Relaxed crystal structures

Co3AsP (Fd-3m), relaxed in r2SCAN+rVV10:
{"group": "Fd-3m", "origin": 2, "cell": {"a": 10.248}, "sites": [["Co", "48f", 0.3864, 0.125, 0.125], ["As", "16c", 0, 0, 0], ["P", "16d", 0.5, 0.5, 0.5]]}

Co3AsP (Pmm2), relaxed in r2SCAN+rVV10:
{"group": "Pmm2", "cell": {"a": 3.016, "b": 3.372, "c": 5.892}, "sites": [["Co", "1a", 0, 0, 0], ["Co", "1c", 0.5, 0, 0.3881], ["Co", "1b", 0, 0.5, 0.6519], ["As", "1b", 0, 0.5, 0.2536], ["P", "1c", 0.5, 0, 0.7526]]}

Co3AsP (P4/nmm), relaxed in r2SCAN+rVV10:
{"group": "P4/nmm", "origin": 2, "cell": {"a": 3.592, "c": 10.485}, "sites": [["Co", "2a", 0.75, 0.25, 0], ["Co", "4f", 0.75, 0.25, 0.2441], ["P", "2c", 0.25, 0.25, 0.1228], ["As", "2c", 0.75, 0.75, 0.3784]]}

Co3AsP (P21/m), relaxed in r2SCAN+rVV10:
{"group": "P2_1/m", "cell": {"a": 5.195, "b": 3.451, "c": 6.46, "beta": 86.73}, "sites": [["Co", "2e", 0.8344, 0.25, 0.0639], ["Co", "2e", 0.9863, 0.25, 0.6744], ["Co", "2e", 0.4935, 0.25, 0.7814], ["P", "2e", 0.2507, 0.25, 0.1214], ["As", "2e", 0.709, 0.25, 0.4176]]}

Co3AsP (Pnma), relaxed in r2SCAN+rVV10:
{"group": "Pnma", "cell": {"a": 5.078, "b": 3.464, "c": 14.626}, "sites": [["Co", "4c", -0.1005, 0.25, 0.2035], ["Co", "4c", 0.0003, 0.75, 0.0659], ["Co", "4c", 0.504, 0.75, 0.0644], ["P", "4c", 0.7521, 0.25, 0.0568], ["As", "4c", 0.2519, 0.75, 0.1946]]}

Co3AsP (P21/m), relaxed in r2SCAN+rVV10:
{"group": "P2_1/m", "cell": {"a": 5.119, "b": 3.543, "c": 52.62, "beta": 90.39}, "sites": [["Co", "2e", 0.0027, 0.75, 0.0172], ["Co", "2e", 0.4999, 0.75, 0.0172], ["P", "2e", 0.7513, 0.25, 0.0172], ["Co", "2e", 0.0022, 0.25, 0.0517], ["Co", "2e", 0.5051, 0.25, 0.0517], ["P", "2e", 0.2536, 0.75, 0.0517], ["Co", "2e", 0.0076, 0.75, 0.0862], ["Co", "2e", 0.5047, 0.75, 0.0862], ["P", "2e", 0.7562, 0.25, 0.0861], ["Co", "2e", 0.0074, 0.25, 0.1206], ["Co", "2e", 0.5102, 0.25, 0.1206], ["P", "2e", 0.2588, 0.75, 0.1206], ["Co", "2e", 0.0122, 0.75, 0.1551], ["Co", "2e", 0.5094, 0.75, 0.1552], ["P", "2e", 0.7609, 0.25, 0.155], ["Co", "2e", 0.0119, 0.25, 0.1894], ["Co", "2e", 0.5143, 0.25, 0.1896], ["P", "2e", 0.2632, 0.75, 0.1896], ["Co", "2e", 0.0184, 0.75, 0.2237], ["Co", "2e", 0.5127, 0.75, 0.2247], ["P", "2e", 0.7637, 0.25, 0.2237], ["Co", "2e", 0.0392, 0.25, 0.2557], ["Co", "2e", 0.5257, 0.25, 0.2594], ["P", "2e", 0.2792, 0.75, 0.2602], ["Co", "2e", 0.4915, 0.75, 0.3005], ["Co", "2e", 0.9874, 0.75, 0.3153], ["As", "2e", 0.8146, 0.25, 0.2916], ["As", "2e", 0.2856, 0.25, 0.3237], ["Co", "2e", -0.0071, 0.25, 0.3578], ["Co", "2e", 0.4902, 0.25, 0.367], ["As", "2e", 0.6853, 0.75, 0.3447], ["As", "2e", 0.193, 0.75, 0.3798], ["Co", "2e", 0.4937, 0.75, 0.4121], ["Co", "2e", -0.005, 0.75, 0.4222], ["As", "2e", 0.7917, 0.25, 0.3994], ["As", "2e", 0.293, 0.25, 0.435], ["Co", "2e", -0.002, 0.25, 0.4675], ["Co", "2e", 0.4983, 0.25, 0.4772], ["As", "2e", 0.6998, 0.75, 0.4546], ["As", "2e", 0.2025, 0.75, 0.4902]]}

Co3AsP (R3m), relaxed in r2SCAN+rVV10:
{"group": "R3m", "cell": {"a": 3.575, "c": 243.386}, "sites": [["P", "3a", 0, 0, 0], ["P", "3a", 0, 0, 0.3452], ["P", "3a", 0, 0, 0.6907], ["P", "3a", 0, 0, 0.0362], ["P", "3a", 0, 0, 0.3817], ["P", "3a", 0, 0, 0.7272], ["P", "3a", 0, 0, 0.0727], ["P", "3a", 0, 0, 0.4182], ["P", "3a", 0, 0, 0.7637], ["P", "3a", 0, 0, 0.1093], ["P", "3a", 0, 0, 0.4548], ["P", "3a", 0, 0, 0.8003], ["P", "3a", 0, 0, 0.1458], ["P", "3a", 0, 0, 0.4913], ["P", "3a", 0, 0, 0.8368], ["Co", "3a", 0, 0, 0.0088], ["Co", "3a", 0, 0, 0.3359], ["Co", "3a", 0, 0, 0.3543], ["Co", "3a", 0, 0, 0.6816], ["Co", "3a", 0, 0, 0.6998], ["Co", "3a", 0, 0, 0.0271], ["Co", "3a", 0, 0, 0.0453], ["Co", "3a", 0, 0, 0.3726], ["Co", "3a", 0, 0, 0.3908], ["Co", "3a", 0, 0, 0.7181], ["Co", "3a", 0, 0, 0.7363], ["Co", "3a", 0, 0, 0.0636], ["Co", "3a", 0, 0, 0.0818], ["Co", "3a", 0, 0, 0.4091], ["Co", "3a", 0, 0, 0.4274], ["Co", "3a", 0, 0, 0.7546], ["Co", "3a", 0, 0, 0.7729], ["Co", "3a", 0, 0, 0.1001], ["Co", "3a", 0, 0, 0.1184], ["Co", "3a", 0, 0, 0.4457], ["Co", "3a", 0, 0, 0.4639], ["Co", "3a", 0, 0, 0.7912], ["Co", "3a", 0, 0, 0.8094], ["Co", "3a", 0, 0, 0.1367], ["Co", "3a", 0, 0, 0.1549], ["Co", "3a", 0, 0, 0.4822], ["Co", "3a", 0, 0, 0.5004], ["Co", "3a", 0, 0, 0.8277], ["Co", "3a", 0, 0, 0.846], ["Co", "3a", 0, 0, 0.1731], ["As", "3a", 0, 0, 0.1826], ["As", "3a", 0, 0, 0.2027], ["As", "3a", 0, 0, 0.2228], ["As", "3a", 0, 0, 0.243], ["As", "3a", 0, 0, 0.2632], ["As", "3a", 0, 0, 0.2834], ["As", "3a", 0, 0, 0.3036], ["As", "3a", 0, 0, 0.3236], ["As", "3a", 0, 0, 0.8594], ["As", "3a", 0, 0, 0.8794], ["As", "3a", 0, 0, 0.8996], ["As", "3a", 0, 0, 0.9198], ["As", "3a", 0, 0, 0.94], ["As", "3a", 0, 0, 0.9602], ["As", "3a", 0, 0, 0.9804], ["Co", "3a", 0, 0, 0.5205], ["Co", "3a", 0, 0, 0.5308], ["Co", "3a", 0, 0, 0.541], ["Co", "3a", 0, 0, 0.5511], ["Co", "3a", 0, 0, 0.5612], ["Co", "3a", 0, 0, 0.5713], ["Co", "3a", 0, 0, 0.5814], ["Co", "3a", 0, 0, 0.5915], ["Co", "3a", 0, 0, 0.6016], ["Co", "3a", 0, 0, 0.6117], ["Co", "3a", 0, 0, 0.6218], ["Co", "3a", 0, 0, 0.6319], ["Co", "3a", 0, 0, 0.642], ["Co", "3a", 0, 0, 0.6522], ["Co", "3a", 0, 0, 0.6626]]}

Co3AsP (P1), relaxed in r2SCAN+rVV10:
{"group": "P1", "cell": {"a": 5.617, "b": 5.679, "c": 6.336, "alpha": 87.96, "beta": 88.67, "gamma": 63.84}, "sites": [["Co", "1a", 0, 0, 0], ["Co", "1a", 0.0199, 0.9735, 0.5378], ["Co", "1a", 0.2192, 0.354, 0.5339], ["Co", "1a", 0.2897, 0.3041, 0.9818], ["Co", "1a", 0.3645, 0.6303, 0.2678], ["Co", "1a", 0.6191, 0.1071, 0.2777], ["Co", "1a", 0.6438, 0.7586, 0.0054], ["Co", "1a", 0.6958, 0.7184, 0.5481], ["Co", "1a", 0.897, 0.3767, 0.2607], ["As", "1a", 0.0052, 0.6675, 0.7937], ["As", "1a", 0.3316, 0.9894, 0.7557], ["As", "1a", 0.6381, 0.3504, 0.5539], ["P", "1a", 0.2813, 0.0347, 0.259], ["P", "1a", 0.6331, 0.3742, 0.0139], ["P", "1a", 0.9536, 0.7226, 0.2723]]}

Co3AsP (P21/m), relaxed in r2SCAN+rVV10:
{"group": "P2_1/m", "cell": {"a": 7.056, "b": 3.451, "c": 5.427, "beta": 85.41}, "sites": [["Co", "2e", 0.3728, 0.25, -0.0289], ["Co", "2e", 0.879, 0.25, 0.0128], ["Co", "2e", 0.1018, 0.25, 0.3496], ["P", "2e", 0.1305, 0.25, 0.7405], ["As", "2e", 0.6509, 0.25, 0.7314]]}

Co3AsP (Amm2), relaxed in r2SCAN+rVV10:
{"group": "Amm2", "cell": {"a": 3.314, "b": 6.504, "c": 11.573}, "sites": [["Co", "2a", 0, 0, 0], ["Co", "2b", 0.5, 0, 0.3213], ["Co", "4d", 0, 0.198, 0.1832], ["Co", "4e", 0.5, 0.192, 0.5254], ["As", "4d", 0, 0.2442, 0.3739], ["P", "2a", 0, 0, 0.609], ["P", "2b", 0.5, 0, 0.1242]]}
